Relaxed structures from a DFT study of the gas-phase reaction HN(CH3)2 + Si(NH2)(OSiH3)3 → NH3 + Si(OSiH3)3(N(CH3)2); second reactant: a molecular model of an amino group on oxide, surface modeled: silicon oxynitride

They can include metastable forms and fragments. Learned potentials proposed many of the starting structures.

The reactants' complex (2 C, 18 H, 2 N, 3 O and 4 Si atoms, singlet), relaxed in ωB97X-D3(BJ):
29
pbc="F F F"
C 0.352 1.454 2.554
H 1.42 1.51 2.825
H 0.004 0.434 2.771
H -0.2 2.162 3.205
N 0.196 1.731 1.135
H -0.754 1.536 0.839
C 0.537 3.098 0.776
H 0.358 3.252 -0.299
H -0.039 3.859 1.341
H 1.608 3.275 0.966
N -1.897 0.882 -1.186
H -2.898 0.797 -1.088
H -1.663 1.514 -1.938
Si -0.93 -0.51 -0.983
O 0.624 -0.118 -1.214
Si 1.971 0.018 -0.267
H 2.532 1.386 -0.249
H 2.983 -0.84 -0.95
H 1.786 -0.558 1.087
O -1.267 -1.723 -2.027
Si -0.33 -2.52 -3.12
H 0.861 -3.109 -2.458
H -1.155 -3.603 -3.71
H 0.114 -1.597 -4.196
O -1.222 -1.073 0.519
Si -0.834 -2.495 1.247
H 0.292 -3.148 0.53
H -2.01 -3.401 1.242
H -0.436 -2.213 2.648
